Relaxed structures: Fm-3m Au(111) on Cmcm ScGe2(021)

9 cells of Au(111) on 2 of ScGe2(021), with [2-31] along [100]; the film is strained by +1.3% and −2.9% in the plane and +1.1% along its normal. The learned potential PET-MAD placed the film on the substrate, for up to three pairs of terminations. DFT then relaxed up to 6 Å on each side of the interface, with the rest of the substrate held and the rest of the film rigid, and the same atoms of each slab alone.

The interface (Au45Ge32Sc16), relaxed in r2SCAN+rVV10:
93
Lattice="-7.7362 0 0 1.9341 -8.3773 0 0 0 38.4" pbc="T T F"
Ge -3.868 -3.188 7.215
Ge 0 -3.188 7.215
Ge -3.864 -6.979 7.772
Ge 0.004 -6.979 7.772
Sc -5.801 -1.408 8.311
Sc -1.933 -1.408 8.311
Sc -5.801 -4.948 8.557
Sc -1.933 -4.948 8.557
Ge -5.799 -7.841 9.213
Ge -1.931 -7.841 9.213
Ge -3.868 -3.035 9.66
Ge 0 -3.035 9.66
Ge -3.869 -5.383 10.578
Ge -0.001 -5.383 10.578
Ge -5.802 -0.346 11.043
Ge -1.934 -0.346 11.043
Sc -5.802 -3.174 11.697
Sc -1.934 -3.174 11.697
Sc -5.803 -6.773 12.028
Sc -1.935 -6.773 12.028
Ge -3.868 -1.226 12.684
Ge 0 -1.226 12.684
Ge -3.868 -4.644 13.073
Ge 0 -4.644 13.073
Ge -3.868 -7.001 13.998
Ge 0 -7.001 13.998
Ge -5.802 -2.041 14.388
Ge -1.934 -2.041 14.388
Sc -5.796 -4.908 15.097
Sc -1.929 -4.904 15.088
Sc -3.874 -0.115 15.354
Sc -0.001 -0.116 15.364
Ge -3.864 -2.999 16.046
Ge -0.003 -3.011 16.073
Ge -3.862 -6.405 16.461
Ge 0.004 -6.431 16.467
Ge -1.941 -0.538 17.242
Ge -5.806 -0.468 17.266
Ge -1.956 -3.732 17.834
Ge -5.789 -3.749 17.868
Sc -1.925 -6.647 18.444
Sc -5.78 -6.609 18.459
Sc -0.001 -1.857 18.831
Sc -3.902 -1.844 18.779
Ge -0.011 -4.692 19.233
Ge -3.817 -4.676 19.376
Ge 0.032 -8.249 19.595
Ge -3.883 -8.293 19.666
Au -6.029 -1.846 21.341
Au -1.912 -8.371 21.351
Au 0.157 -6.36 21.404
Au -3.242 -2.807 21.423
Au -2.588 -5.591 21.519
Au -5.418 -4.553 21.475
Au -0.471 -3.645 21.496
Au -1.057 -0.981 21.632
Au -4.926 -7.266 21.688
Au -4.406 -1.543 23.837
Au -0.369 -8.04 23.862
Au -3.106 -7.152 23.896
Au -0.986 -5.251 23.906
Au -3.785 -4.35 23.922
Au -6.549 -3.366 23.88
Au -1.642 -2.49 23.942
Au -5.984 -6.16 23.966
Au -7.208 -0.617 23.953
Au 1.308 -7.783 26.284
Au -1.485 -6.852 26.284
Au -4.279 -5.921 26.284
Au 0.664 -4.991 26.284
Au -2.13 -4.06 26.284
Au -4.924 -3.129 26.284
Au 0.019 -2.198 26.284
Au -2.775 -1.267 26.284
Au -5.568 -0.337 26.284
Au -4.78 -7.476 28.685
Au 0.163 -6.545 28.685
Au -2.631 -5.614 28.685
Au -5.424 -4.683 28.685
Au -0.482 -3.752 28.685
Au -3.275 -2.822 28.685
Au -6.069 -1.891 28.685
Au -1.126 -0.96 28.685
Au -3.92 -0.029 28.685
Au -0.34 -8.108 31.146
Au -3.133 -7.177 31.146
Au -5.927 -6.246 31.146
Au -0.985 -5.315 31.146
Au -3.778 -4.385 31.146
Au -6.572 -3.454 31.146
Au -1.629 -2.523 31.146
Au -4.423 -1.592 31.146
Au -7.216 -0.661 31.146

The strained slab of Fm-3m Au(111) alone (Au45), relaxed in r2SCAN+rVV10:
45
Lattice="-7.7362 0 0 1.9341 -8.3773 0 0 0 23.04" pbc="T T F"
Au -2.018 -8.347 6.746
Au -4.811 -7.416 6.746
Au 0.131 -6.485 6.746
Au -2.662 -5.555 6.746
Au -5.456 -4.624 6.746
Au -0.513 -3.693 6.746
Au -3.307 -2.762 6.746
Au -6.1 -1.832 6.746
Au -1.158 -0.901 6.746
Au -0.351 -8.053 9.156
Au -3.144 -7.123 9.156
Au -5.938 -6.192 9.156
Au -0.995 -5.261 9.156
Au -3.789 -4.33 9.156
Au -6.583 -3.4 9.156
Au -1.64 -2.469 9.156
Au -4.434 -1.538 9.156
Au -7.227 -0.607 9.156
Au 1.329 -7.755 11.523
Au -1.465 -6.825 11.523
Au -4.259 -5.894 11.523
Au 0.684 -4.963 11.523
Au -2.11 -4.032 11.523
Au -4.903 -3.101 11.523
Au 0.039 -2.17 11.523
Au -2.754 -1.24 11.523
Au -5.548 -0.309 11.523
Au -4.759 -7.448 13.923
Au 0.183 -6.517 13.923
Au -2.61 -5.586 13.923
Au -5.404 -4.656 13.923
Au -0.461 -3.725 13.923
Au -3.255 -2.794 13.923
Au -6.049 -1.863 13.923
Au -1.106 -0.932 13.923
Au -3.9 -0.002 13.923
Au -0.32 -8.08 16.384
Au -3.113 -7.149 16.384
Au -5.907 -6.219 16.384
Au -0.964 -5.288 16.384
Au -3.758 -4.357 16.384
Au -6.552 -3.426 16.384
Au -1.609 -2.495 16.384
Au -4.403 -1.565 16.384
Au -7.196 -0.634 16.384
